Relaxed point defects in CdMg2O3 (Immm)

Each is one defect in a periodic cell, named by the atoms that it adds and removes. Nearby atoms may have rearranged, and its site needn't be the most stable one. Unless it was free, the lattice is the bulk crystal's, which may come from another functional.

One interstitial O atom (Cd16Mg32O49, charge -2), loosely relaxed in r2SCAN:
97
Lattice="6.165 0 -8.8815 6.165 0 8.8815 6.165 -9.3796 0" pbc="T T T"
Cd 6.203 0 -8.659
Mg 10.676 -7.722 -6.665
O 9.207 -6.419 -6.672
O 9.286 -2.983 -6.672
Mg 7.708 -1.796 -6.653
O 5.343 0.001 -6.544
Cd 6.198 0 -4.606
O 13.871 -7.582 -4.461
O 10.788 -4.69 -4.455
O 7.706 -1.798 -4.462
Cd 3.126 -0.001 -4.471
O 10.756 -7.581 -4.378
Mg 9.224 -6.276 -4.4
Mg 12.301 -6.268 -4.41
O 7.705 -4.698 -4.448
Mg 6.136 -3.113 -4.409
Mg 9.276 -3.112 -4.41
O 4.591 -1.8 -4.379
Mg 13.87 -7.824 -2.26
Mg 7.704 -1.556 -2.261
O 6.175 0 -2.295
O 9.236 -0.001 -2.293
Mg 7.707 -7.821 -2.174
Mg 10.777 -7.822 -2.231
O 6.154 -6.399 -2.239
O 9.257 -6.398 -2.24
O 12.337 -6.425 -2.243
Cd 7.706 -4.693 -2.224
Cd 10.788 -4.69 -2.237
O 6.171 -2.955 -2.244
O 9.239 -2.954 -2.245
O 12.319 -2.982 -2.24
Mg 4.611 -1.559 -2.231
Mg 10.799 -1.56 -2.228
O 3.092 -0.001 -2.162
O 10.813 -7.605 -0.051
O 13.87 -7.644 -0.079
O 16.928 -7.603 -0.05
O 7.707 -7.484 -0.126
Mg 6.143 -6.264 -0.061
Mg 9.27 -6.263 -0.061
Mg 12.353 -6.284 -0.054
Mg 15.387 -6.283 -0.055
Mg 3.105 -3.116 -0.06
Mg 6.187 -3.095 -0.055
Mg 9.221 -3.097 -0.056
Mg 12.308 -3.116 -0.061
O 1.542 -1.895 -0.127
O 4.647 -1.774 -0.052
O 10.762 -1.778 -0.05
O 7.705 -1.735 -0.079
O 13.87 -4.75 -0.009
O 4.623 -4.689 -0.018
O 10.787 -4.69 -0.017
O 7.704 -4.629 -0.009
Cd 6.135 0 0
Cd 9.278 0 0.003
Cd 3.034 0 0.22
O 1.533 0.001 1.837
Mg 13.868 -7.837 2.213
Mg 10.903 -7.729 2.218
Mg 7.708 -7.582 2.225
O 6.126 -6.397 2.21
O 9.288 -6.397 2.21
O 12.369 -6.418 2.21
Cd 4.623 -4.688 2.206
Cd 7.706 -4.666 2.209
Cd 10.789 -4.692 2.206
Cd 13.871 -4.714 2.21
O 6.203 -2.961 2.209
O 9.208 -2.961 2.21
O 12.292 -2.983 2.209
Mg 4.735 -1.653 2.218
Mg 10.678 -1.658 2.217
Mg 7.702 -1.543 2.213
O 6.394 0 2.2
O 9.001 0.001 2.2
O 3.885 0 2.335
Cd 3.049 -0.001 4.281
O 7.705 -4.681 4.433
O 10.789 -4.691 4.426
Cd 6.124 -0.002 4.416
O 10.82 -7.585 4.504
O 13.87 -7.638 4.49
Mg 9.277 -6.268 4.47
Mg 12.351 -6.277 4.481
Mg 6.185 -3.104 4.481
Mg 9.224 -3.105 4.482
O 4.654 -1.796 4.504
O 7.705 -1.743 4.489
O 9.24 -6.426 6.637
Cd 10.788 -4.69 6.644
O 9.257 -2.982 6.641
Mg 10.799 -7.821 6.653
Cd 7.706 -4.688 6.657
Mg 7.706 -1.561 6.707
O 6.153 -0.001 6.723

One interstitial O atom (Cd16Mg32O49, charge -1, atomic moments summing to 0.9 μB), relaxed in r2SCAN:
97
Lattice="6.165 0 -8.8815 6.165 0 8.8815 6.165 -9.3796 0" pbc="T T T"
Cd 6.214 0.001 -8.745
Mg 10.683 -7.743 -6.671
O 9.214 -6.428 -6.673
O 9.294 -2.992 -6.678
Mg 7.708 -1.86 -6.652
O 5.497 0 -6.665
Cd 6.202 -0.001 -4.589
O 7.705 -4.709 -4.452
O 10.769 -7.61 -4.416
O 13.871 -7.567 -4.445
Mg 9.23 -6.28 -4.414
Mg 12.302 -6.261 -4.41
O 10.789 -4.69 -4.448
Mg 6.137 -3.12 -4.41
Mg 9.275 -3.12 -4.41
O 4.602 -1.77 -4.416
O 7.706 -1.813 -4.445
Cd 3.103 0 -4.445
Mg 13.871 -7.816 -2.266
Mg 7.705 -1.565 -2.267
O 6.171 0 -2.292
O 9.24 -0.001 -2.29
Mg 7.706 -7.812 -2.191
Mg 10.787 -7.818 -2.231
O 6.163 -6.42 -2.231
O 9.249 -6.419 -2.232
O 12.331 -6.424 -2.24
Cd 7.706 -4.691 -2.232
Cd 10.789 -4.69 -2.232
O 6.166 -2.956 -2.24
O 9.245 -2.957 -2.241
O 12.327 -2.96 -2.231
Mg 4.621 -1.562 -2.231
Mg 10.79 -1.562 -2.229
O 3.082 0 -2.17
O 13.871 -7.642 -0.059
Mg 9.271 -6.263 -0.05
Mg 12.346 -6.282 -0.051
Mg 15.396 -6.281 -0.051
Mg 3.106 -3.117 -0.05
Mg 6.18 -3.098 -0.051
Mg 9.23 -3.099 -0.052
O 7.706 -1.738 -0.059
O 7.707 -7.561 -0.044
O 10.808 -7.613 -0.05
O 16.933 -7.611 -0.049
Mg 6.142 -6.263 -0.049
O 4.623 -4.689 -0.018
O 7.705 -4.665 -0.013
O 10.788 -4.69 -0.018
O 13.871 -4.715 -0.013
Mg 12.306 -3.117 -0.05
O 1.541 -1.819 -0.044
O 4.643 -1.767 -0.05
O 10.768 -1.768 -0.049
Cd 6.142 0 -0.013
Cd 9.271 0 -0.011
Cd 3.032 0 0.133
Mg 10.892 -7.75 2.21
Mg 13.869 -7.839 2.21
Mg 7.709 -7.52 2.23
O 6.118 -6.39 2.204
O 9.295 -6.389 2.204
O 12.361 -6.429 2.208
Cd 4.624 -4.69 2.208
Cd 10.788 -4.691 2.208
Cd 13.87 -4.737 2.208
Cd 7.705 -4.644 2.207
O 6.195 -2.951 2.208
O 9.213 -2.953 2.208
O 12.283 -2.991 2.204
Mg 4.726 -1.63 2.21
Mg 10.682 -1.636 2.211
Mg 7.703 -1.541 2.21
O 1.522 -0.001 2.176
O 3.73 0 2.216
O 6.331 -0.001 2.212
O 9.071 0 2.212
Cd 3.043 -0.001 4.295
O 7.705 -4.671 4.429
O 10.788 -4.691 4.433
Cd 6.143 -0.001 4.438
O 10.808 -7.612 4.466
O 13.87 -7.641 4.478
Mg 9.275 -6.261 4.472
Mg 12.346 -6.281 4.468
Mg 6.18 -3.099 4.467
Mg 9.229 -3.1 4.468
O 4.643 -1.769 4.466
O 7.705 -1.739 4.478
O 9.246 -6.424 6.641
Cd 7.705 -4.689 6.65
Cd 10.788 -4.69 6.649
O 9.248 -2.961 6.649
Mg 10.79 -7.818 6.652
Mg 7.705 -1.568 6.69
O 6.165 0 6.714

One interstitial Mg atom (Cd16Mg33O48, charge +2), relaxed in r2SCAN:
97
Lattice="6.165 0 -8.8815 6.165 0 8.8815 6.165 -9.3796 0" pbc="T T T"
Mg 10.781 -7.787 -6.679
O 9.248 -6.405 -6.677
Cd 7.734 -4.652 -6.677
O 6.171 -0.016 -6.623
O 9.247 -2.797 -6.408
Mg 7.444 -1.561 -6.224
O 13.87 -7.656 -4.482
O 10.773 -7.608 -4.453
Mg 12.326 -6.263 -4.5
Mg 9.247 -6.242 -4.48
O 4.641 -1.746 -4.472
Cd 12.27 -9.321 -4.378
O 7.711 -4.669 -4.438
O 10.783 -4.67 -4.438
Mg 6.127 -3.16 -4.347
Mg 9.247 -3.1 -4.321
O 7.668 -1.716 -4.294
Mg 7.666 -7.758 -2.317
Mg 10.829 -7.756 -2.319
Cd 13.823 -4.78 -2.294
Mg 4.611 -1.601 -2.274
O 3.082 -0.056 -2.302
O 12.29 -9.375 -2.18
O 15.412 -9.378 -2.213
Mg 13.874 -7.824 -2.19
O 6.16 -6.454 -2.246
O 9.247 -6.472 -2.177
O 12.335 -6.453 -2.247
Cd 7.716 -4.706 -2.214
Cd 10.779 -4.706 -2.214
O 6.143 -2.978 -2.213
O 9.247 -2.951 -2.179
O 12.349 -2.979 -2.217
Mg 7.69 -1.584 -2.183
Mg 10.804 -1.584 -2.184
Mg 3.083 -3.442 -0.491
Cd 9.25 -8.954 -0.244
O 1.634 -1.839 -0.145
O 4.528 -1.838 -0.135
O 13.863 -7.662 0.008
O 16.963 -7.662 0.009
Mg 6.13 -6.26 0.011
Mg 12.367 -6.26 0.011
Mg 15.413 -6.336 0.005
Mg 9.248 -6.157 0.029
O 4.596 -4.728 -0.038
O 7.692 -4.667 -0.004
O 10.804 -4.667 -0.005
O 13.901 -4.729 -0.039
Mg 6.151 -3.116 -0.025
Mg 9.248 -3.087 -0.006
Mg 12.343 -3.116 -0.026
O 7.675 -1.735 0.007
O 10.82 -1.734 0.006
Cd 0.039 -0.025 0.03
Cd 6.128 -0.023 0.03
Cd 9.248 -0.012 -0.005
O 7.656 -7.562 0.054
O 10.84 -7.56 0.056
Mg 3.076 -1.612 1.03
O 3.076 -0.025 2.111
O 15.411 -9.371 2.203
Mg 7.685 -7.763 2.22
Mg 10.814 -7.759 2.221
Mg 13.88 -7.786 2.203
O 6.136 -6.413 2.22
O 9.248 -6.434 2.214
O 12.361 -6.411 2.221
Cd 4.597 -4.654 2.206
Cd 7.7 -4.688 2.203
Cd 10.796 -4.687 2.203
O 6.16 -2.957 2.221
O 12.336 -2.955 2.218
O 9.248 -2.948 2.203
Mg 7.732 -1.592 2.205
Mg 10.763 -1.591 2.205
O 6.154 -0.015 2.258
Mg 4.884 -1.563 2.651
O 10.791 -7.655 4.4
O 13.887 -7.609 4.429
Mg 9.247 -6.283 4.407
Mg 12.335 -6.262 4.382
O 7.695 -4.711 4.401
O 10.8 -4.71 4.402
Mg 9.247 -3.122 4.394
O 7.689 -1.746 4.41
Cd 9.247 -0.006 4.389
Cd 9.248 -9.351 4.452
Cd 12.388 -9.322 4.502
Mg 6.201 -3.16 4.531
O 4.66 -1.715 4.583
O 9.248 -3.028 6.485
Cd 10.836 -4.781 6.588
Mg 7.717 -1.602 6.606
O 12.367 -9.375 6.7
Mg 10.786 -7.824 6.692
O 9.247 -6.458 6.655

One interstitial Cd atom (Cd17Mg32O48, charge +2), relaxed in r2SCAN:
97
Lattice="6.165 0 -8.8815 6.165 0 8.8815 6.165 -9.3796 0" pbc="T T T"
Mg 10.788 -7.789 -6.688
O 9.25 -6.414 -6.681
Cd 7.734 -4.66 -6.669
O 6.181 -0.023 -6.621
O 9.252 -2.892 -6.249
Mg 7.412 -1.567 -6.148
O 10.773 -7.607 -4.461
O 13.862 -7.632 -4.454
Mg 12.325 -6.254 -4.503
Mg 9.249 -6.243 -4.499
O 4.657 -1.749 -4.492
Cd 12.28 -9.305 -4.379
Cd 15.413 -9.338 -4.373
O 7.705 -4.691 -4.422
O 10.788 -4.693 -4.424
Mg 6.136 -3.182 -4.327
Mg 9.247 -3.109 -4.249
O 7.661 -1.72 -4.248
Mg 7.654 -7.764 -2.358
Mg 10.843 -7.758 -2.359
Cd 13.814 -4.784 -2.3
O 12.325 -3.009 -2.252
Mg 4.622 -1.613 -2.336
O 3.079 -0.075 -2.349
O 12.295 -9.362 -2.191
O 15.41 -9.375 -2.191
Mg 13.872 -7.819 -2.181
O 6.168 -6.457 -2.224
O 9.248 -6.504 -2.153
O 12.331 -6.455 -2.226
Cd 7.725 -4.727 -2.204
Cd 10.771 -4.726 -2.206
O 6.162 -3.006 -2.237
O 9.247 -2.959 -2.156
Mg 7.682 -1.587 -2.163
Mg 10.81 -1.587 -2.168
Mg 3.09 -3.456 -0.553
Cd 9.261 -8.869 -0.336
O 1.508 -1.859 -0.335
O 4.63 -1.856 -0.304
O 13.861 -7.663 0.013
O 16.968 -7.664 0.014
Mg 6.132 -6.266 0.014
Mg 12.371 -6.263 0.014
Mg 15.415 -6.335 0.007
O 4.595 -4.728 -0.037
O 7.696 -4.669 0.001
O 10.803 -4.668 0
O 13.909 -4.726 -0.038
Mg 6.172 -3.137 -0.041
Mg 9.246 -3.084 -0.002
Mg 12.314 -3.139 -0.047
O 7.679 -1.737 0.007
O 10.811 -1.736 0.005
Cd 0.044 -0.028 0.021
Cd 6.122 -0.027 0.024
Cd 9.248 -0.01 -0.001
O 7.658 -7.561 0.1
O 10.846 -7.552 0.102
Mg 9.25 -6.141 0.064
Cd 3.043 -1.582 1.026
O 15.414 -9.372 2.195
Mg 13.877 -7.789 2.194
Mg 7.699 -7.745 2.243
Mg 10.804 -7.743 2.244
O 6.135 -6.411 2.225
O 9.249 -6.388 2.231
O 12.366 -6.408 2.227
Cd 4.599 -4.662 2.212
Cd 7.691 -4.677 2.206
Cd 10.806 -4.677 2.207
O 12.351 -2.952 2.19
O 6.142 -2.95 2.199
O 9.247 -2.944 2.201
Mg 7.724 -1.591 2.196
Mg 10.766 -1.591 2.192
O 9.26 -9.236 2.269
O 6.154 -0.022 2.257
Mg 4.893 -1.563 2.708
O 10.8 -7.628 4.428
O 13.889 -7.608 4.419
Mg 9.248 -6.271 4.412
Mg 12.339 -6.255 4.379
O 7.69 -4.706 4.397
O 10.807 -4.704 4.399
Mg 9.248 -3.128 4.372
O 7.677 -1.749 4.388
Cd 9.248 -0.01 4.36
Cd 12.377 -9.309 4.495
Mg 6.189 -3.177 4.538
O 4.665 -1.716 4.622
O 9.249 -3.044 6.435
Mg 7.703 -1.616 6.532
Cd 10.847 -4.791 6.583
O 12.357 -9.361 6.684
Mg 10.791 -7.82 6.697
O 9.248 -6.453 6.669

One interstitial Cd atom (Cd17Mg32O48, charge +1, atomic moments summing to 0.7 μB), loosely relaxed in r2SCAN:
97
Lattice="6.165 0 -8.8815 6.165 0 8.8815 6.165 -9.3796 0" pbc="T T T"
Mg 10.794 -7.796 -6.691
O 9.249 -6.431 -6.684
Cd 7.741 -4.653 -6.68
O 6.165 -0.018 -6.616
O 9.246 -2.889 -6.283
Mg 7.437 -1.561 -6.174
O 10.775 -7.603 -4.461
Mg 12.32 -6.25 -4.502
Mg 9.248 -6.247 -4.511
O 4.654 -1.755 -4.49
Cd 12.286 -9.308 -4.383
Cd 15.412 -9.331 -4.358
O 13.852 -7.612 -4.435
O 7.71 -4.696 -4.431
O 10.783 -4.697 -4.433
Mg 6.138 -3.177 -4.339
Mg 9.247 -3.104 -4.269
O 7.658 -1.73 -4.261
Mg 7.66 -7.768 -2.359
Mg 10.837 -7.764 -2.363
O 3.08 -0.064 -2.361
Cd 13.816 -4.781 -2.296
O 6.178 -3.019 -2.257
O 12.311 -3.02 -2.269
Mg 4.62 -1.625 -2.328
O 12.301 -9.366 -2.193
Mg 13.866 -7.821 -2.178
O 6.172 -6.457 -2.222
O 9.248 -6.499 -2.159
O 12.326 -6.456 -2.225
Cd 7.728 -4.729 -2.21
Cd 10.767 -4.728 -2.211
O 9.247 -2.955 -2.165
Mg 7.68 -1.591 -2.17
Mg 10.814 -1.59 -2.174
O 9.245 -0.002 -2.19
Mg 3.084 -3.453 -0.53
Cd 9.255 -8.826 -0.318
O 4.654 -1.95 -0.324
O 13.855 -7.686 0.013
O 16.973 -7.687 0.013
Mg 15.414 -6.354 0.006
Mg 6.114 -6.266 0.012
Mg 12.385 -6.264 0.011
O 4.591 -4.766 -0.038
O 13.907 -4.767 -0.039
O 7.703 -4.646 0
O 10.792 -4.646 -0.001
Mg 6.193 -3.152 -0.043
Mg 12.295 -3.154 -0.045
Mg 9.246 -3.073 -0.005
O 7.68 -1.731 0.004
O 10.811 -1.73 0.002
Cd 0.116 -0.053 0.026
Cd 6.053 -0.051 0.027
Cd 9.248 -0.015 0.001
O 7.649 -7.499 0.106
O 10.852 -7.494 0.108
Mg 9.249 -6.12 0.068
Cd 3.06 -1.508 0.994
O 15.415 -9.378 2.198
Mg 13.87 -7.796 2.191
Mg 7.705 -7.737 2.248
Mg 10.797 -7.733 2.25
O 6.13 -6.405 2.234
O 9.249 -6.365 2.248
O 12.369 -6.404 2.236
Cd 4.589 -4.653 2.201
Cd 7.686 -4.673 2.208
Cd 10.809 -4.674 2.209
O 6.146 -2.945 2.211
O 9.247 -2.937 2.2
O 12.345 -2.948 2.205
Mg 7.722 -1.586 2.195
Mg 10.769 -1.587 2.192
O 6.172 -0.016 2.263
O 9.261 -9.191 2.354
Mg 4.878 -1.55 2.692
O 10.811 -7.611 4.449
O 13.887 -7.604 4.421
Mg 9.248 -6.271 4.421
Mg 12.343 -6.251 4.381
O 7.689 -4.701 4.4
O 10.807 -4.701 4.402
Mg 9.247 -3.126 4.375
O 7.677 -1.754 4.391
Cd 9.248 -0.012 4.362
Cd 12.373 -9.31 4.496
Mg 6.187 -3.173 4.531
O 4.668 -1.726 4.612
O 9.249 -3.057 6.434
Mg 7.707 -1.627 6.545
Cd 10.844 -4.786 6.588
O 12.353 -9.366 6.685
Mg 10.797 -7.822 6.703
O 9.248 -6.461 6.676
O 7.662 -1.957 8.537

O in place of one Mg atom (Cd16Mg31O49, charge -2), loosely relaxed in r2SCAN:
96
Lattice="6.165 0 -8.8815 6.165 0 8.8815 6.165 -9.3796 0" pbc="T T T"
Mg 10.823 -7.782 -6.749
O 9.254 -6.469 -6.655
Cd 7.74 -4.704 -6.668
O 9.263 -2.958 -6.652
O 6.177 -0.021 -6.658
Mg 7.715 -1.584 -6.643
Cd 12.333 -9.368 -4.446
O 13.893 -7.671 -4.363
Mg 9.244 -6.292 -4.425
Mg 12.335 -6.308 -4.389
O 7.735 -4.694 -4.426
O 10.787 -4.693 -4.434
Mg 6.189 -3.134 -4.44
Mg 9.26 -3.137 -4.424
O 4.648 -1.758 -4.432
O 7.719 -1.749 -4.448
Cd 3.098 -0.004 -4.436
O 10.773 -7.662 -4.338
O 6.161 -6.498 -2.497
O 9.276 -2.943 -2.251
Mg 7.741 -1.603 -2.267
Mg 10.781 -7.805 -2.214
Mg 13.878 -7.824 -2.237
O 9.238 -6.457 -2.22
O 12.336 -6.439 -2.219
Cd 4.685 -4.764 -2.204
Cd 10.764 -4.696 -2.21
O 12.35 -2.957 -2.248
O 6.196 -2.947 -2.243
Mg 4.644 -1.619 -2.245
Mg 10.814 -1.587 -2.234
O 3.104 -0.044 -2.22
O 6.18 -0.026 -2.216
O 9.257 -0.031 -2.238
Mg 7.672 -7.783 -2.138
Cd 7.617 -4.788 -2.124
Cd 6.175 -9.288 -0.002
O 16.838 -7.765 -0.001
O 7.817 -7.744 -0.002
O 13.826 -7.657 -0.002
O 10.803 -7.626 -0.002
Mg 15.365 -6.411 -0.001
Mg 9.209 -6.276 -0.002
Mg 12.321 -6.251 -0.001
O 5.523 -4.833 -0.004
O 3.997 -4.712 0.002
O 10.896 -4.679 -0.002
O 13.767 -4.681 -0.001
O 8.062 -4.555 -0.002
Mg 9.34 -3.087 -0.002
Mg 12.343 -3.118 -0.002
Mg 3.013 -3.028 -0.002
Mg 6.317 -3.046 -0.002
O 4.658 -1.794 -0.002
O 1.523 -1.73 -0.002
O 7.755 -1.71 -0.002
O 10.837 -1.747 -0.001
Cd 9.241 -0.051 -0.002
Cd 3.127 -0.026 -0.002
Cd 6.159 -0.002 -0.002
Mg 7.673 -7.783 2.134
Cd 7.619 -4.788 2.12
Mg 10.781 -7.805 2.21
Mg 13.877 -7.824 2.234
O 9.238 -6.456 2.217
O 12.336 -6.439 2.217
Cd 4.684 -4.764 2.201
Cd 10.764 -4.696 2.207
O 12.35 -2.956 2.245
O 6.196 -2.948 2.239
O 9.276 -2.943 2.247
Mg 4.644 -1.619 2.242
Mg 10.814 -1.586 2.231
O 3.105 -0.044 2.216
O 6.18 -0.026 2.213
O 9.257 -0.032 2.234
Mg 7.741 -1.603 2.262
O 6.16 -6.497 2.493
O 10.773 -7.662 4.335
Cd 12.333 -9.369 4.443
O 13.893 -7.672 4.359
Mg 9.245 -6.292 4.422
Mg 12.335 -6.308 4.385
O 7.735 -4.694 4.422
O 10.787 -4.693 4.431
Mg 6.188 -3.134 4.438
Mg 9.26 -3.138 4.42
O 4.648 -1.758 4.429
O 7.719 -1.75 4.445
Cd 3.099 -0.004 4.431
O 9.264 -2.959 6.649
Mg 7.715 -1.585 6.64
Mg 10.823 -7.783 6.746
O 9.255 -6.469 6.653
Cd 7.74 -4.704 6.665
O 6.177 -0.022 6.655

O in place of one Mg atom (Cd16Mg31O49, charge -4), loosely relaxed in r2SCAN:
96
Lattice="6.165 0 -8.8815 6.165 0 8.8815 6.165 -9.3796 0" pbc="T T T"
Mg 10.807 -7.783 -6.706
Cd 7.772 -4.697 -6.698
O 6.165 -0.037 -6.655
O 9.233 -6.498 -6.624
O 9.216 -2.913 -6.618
Mg 7.68 -1.591 -6.614
O 10.778 -4.7 -4.492
Cd 12.33 -9.371 -4.444
O 10.773 -7.68 -4.381
O 13.888 -7.68 -4.38
Mg 9.248 -6.258 -4.442
Mg 12.331 -6.256 -4.427
O 7.718 -4.7 -4.39
Mg 6.165 -3.18 -4.386
Mg 9.248 -3.175 -4.442
O 4.629 -1.744 -4.434
O 7.701 -1.744 -4.434
Cd 9.248 -0.006 -4.442
O 6.165 -6.537 -2.488
Mg 10.8 -7.81 -2.263
Mg 13.86 -7.81 -2.263
O 9.261 -6.5 -2.261
O 12.33 -6.445 -2.266
O 12.33 -2.954 -2.293
O 6.164 -2.891 -2.258
O 9.277 -2.913 -2.267
Mg 4.598 -1.621 -2.287
Mg 7.73 -1.62 -2.287
Mg 10.815 -1.592 -2.271
Mg 7.688 -7.785 -2.178
Cd 10.721 -4.698 -2.184
O 3.094 -0.035 -2.231
O 6.165 -0.004 -2.216
O 9.235 -0.034 -2.231
Cd 4.762 -4.817 -1.872
Cd 7.57 -4.817 -1.869
Cd 12.33 -9.372 -0.001
Cd 6.164 -9.254 -0.002
O 7.839 -7.768 -0.002
O 16.822 -7.763 -0.002
O 10.846 -7.656 -0.002
O 13.813 -7.656 -0.002
Mg 9.313 -6.416 -0.001
Mg 15.345 -6.411 -0.001
Mg 12.33 -6.225 -0.001
O 6.167 -4.773 -0.001
O 3.702 -4.682 -0.003
O 8.636 -4.686 -0.002
O 11.073 -4.668 -0.002
O 13.593 -4.667 -0.001
Mg 12.33 -3.117 -0.002
Mg 2.945 -3.011 -0.002
Mg 9.382 -3.008 -0.002
Mg 6.164 -2.92 -0.002
O 1.481 -1.708 -0.002
O 4.59 -1.734 -0.002
O 7.739 -1.732 -0.002
O 10.849 -1.707 -0.002
Cd 3.106 -0.042 -0.002
Cd 9.224 -0.039 -0.001
Cd 4.762 -4.816 1.868
Cd 7.57 -4.816 1.866
Mg 7.688 -7.784 2.175
Cd 10.72 -4.698 2.18
O 3.095 -0.035 2.228
O 6.165 -0.004 2.213
O 9.235 -0.034 2.228
Mg 10.801 -7.811 2.26
Mg 13.86 -7.81 2.259
O 9.262 -6.5 2.257
O 12.33 -6.445 2.264
O 12.33 -2.953 2.29
O 6.164 -2.891 2.256
O 9.277 -2.913 2.264
Mg 4.598 -1.621 2.284
Mg 7.73 -1.62 2.283
Mg 10.814 -1.592 2.267
O 6.165 -6.537 2.486
Cd 12.33 -9.371 4.441
O 10.774 -7.68 4.378
O 13.888 -7.68 4.377
Mg 9.248 -6.258 4.438
Mg 12.331 -6.256 4.424
O 7.718 -4.7 4.387
Mg 6.165 -3.181 4.383
Mg 9.247 -3.175 4.438
O 4.63 -1.744 4.431
O 7.701 -1.744 4.43
Cd 9.248 -0.006 4.439
O 10.778 -4.7 4.489
O 9.233 -6.499 6.62
O 9.216 -2.914 6.614
Mg 7.68 -1.592 6.609
Mg 10.807 -7.783 6.703
Cd 7.773 -4.698 6.695
O 6.165 -0.038 6.651

O in place of one Mg atom (Cd16Mg31O49, charge -3, atomic moments summing to 0.9 μB), relaxed in r2SCAN:
96
Lattice="6.165 0 -8.8815 6.165 0 8.8815 6.165 -9.3796 0" pbc="T T T"
Mg 10.811 -7.783 -6.723
Cd 7.752 -4.698 -6.672
O 6.165 -0.033 -6.655
O 9.238 -6.478 -6.636
O 9.223 -2.933 -6.626
Mg 7.686 -1.589 -6.632
O 10.779 -4.696 -4.488
Cd 12.331 -9.37 -4.444
O 10.771 -7.675 -4.371
O 13.89 -7.675 -4.371
Mg 9.248 -6.274 -4.442
Mg 12.331 -6.283 -4.414
O 7.717 -4.696 -4.396
Mg 6.165 -3.157 -4.404
Mg 9.248 -3.157 -4.442
O 4.631 -1.749 -4.433
O 7.7 -1.75 -4.433
Cd 9.248 -0.007 -4.442
O 6.165 -6.522 -2.491
O 12.33 -6.438 -2.252
O 12.33 -2.959 -2.275
O 9.272 -2.932 -2.258
Mg 4.601 -1.615 -2.269
Mg 7.728 -1.615 -2.269
Mg 10.809 -1.589 -2.253
Mg 7.684 -7.784 -2.162
Mg 10.792 -7.812 -2.244
Mg 13.869 -7.812 -2.244
O 9.257 -6.48 -2.249
Cd 10.742 -4.699 -2.212
O 6.165 -2.917 -2.239
O 3.093 -0.036 -2.232
O 6.165 -0.011 -2.214
O 9.237 -0.036 -2.232
Cd 4.728 -4.796 -2.021
Cd 7.602 -4.797 -2.02
Cd 12.33 -9.367 -0.002
Cd 6.164 -9.265 -0.002
O 7.834 -7.76 -0.002
O 16.826 -7.757 -0.002
O 10.832 -7.641 -0.002
O 13.828 -7.64 -0.002
Mg 9.286 -6.365 -0.001
Mg 15.373 -6.362 -0.001
Mg 12.33 -6.228 -0.001
O 6.167 -4.86 -0.002
O 3.926 -4.661 -0.002
O 8.408 -4.663 -0.002
O 10.989 -4.672 -0.002
O 13.674 -4.671 -0.002
Mg 12.329 -3.122 -0.002
Mg 2.961 -3.049 -0.002
Mg 6.163 -2.95 -0.002
Mg 9.367 -3.049 -0.002
O 1.492 -1.725 -0.002
O 4.597 -1.74 -0.002
O 7.732 -1.741 -0.002
O 10.837 -1.725 -0.002
Cd 3.106 -0.041 -0.002
Cd 9.223 -0.039 -0.002
Cd 4.727 -4.796 2.018
Cd 7.602 -4.797 2.016
Mg 7.684 -7.784 2.158
Mg 10.792 -7.812 2.24
Mg 13.869 -7.812 2.24
O 9.257 -6.48 2.245
O 12.33 -6.438 2.249
Cd 10.742 -4.699 2.208
O 6.165 -2.917 2.236
Mg 10.809 -1.589 2.25
O 3.093 -0.036 2.229
O 6.165 -0.011 2.211
O 9.237 -0.036 2.229
O 12.33 -2.959 2.272
O 9.272 -2.933 2.255
Mg 4.601 -1.615 2.266
Mg 7.728 -1.615 2.266
O 6.165 -6.521 2.488
Cd 12.331 -9.37 4.441
O 10.771 -7.675 4.367
O 13.89 -7.675 4.367
Mg 9.248 -6.274 4.439
Mg 12.331 -6.283 4.411
O 7.717 -4.696 4.392
Mg 6.165 -3.157 4.401
Mg 9.248 -3.158 4.439
O 4.631 -1.749 4.43
O 7.7 -1.749 4.43
Cd 9.248 -0.007 4.439
O 10.779 -4.696 4.485
O 9.238 -6.479 6.633
O 9.223 -2.933 6.623
Mg 7.685 -1.589 6.628
Mg 10.811 -7.783 6.72
Cd 7.752 -4.698 6.669
O 6.165 -0.033 6.652
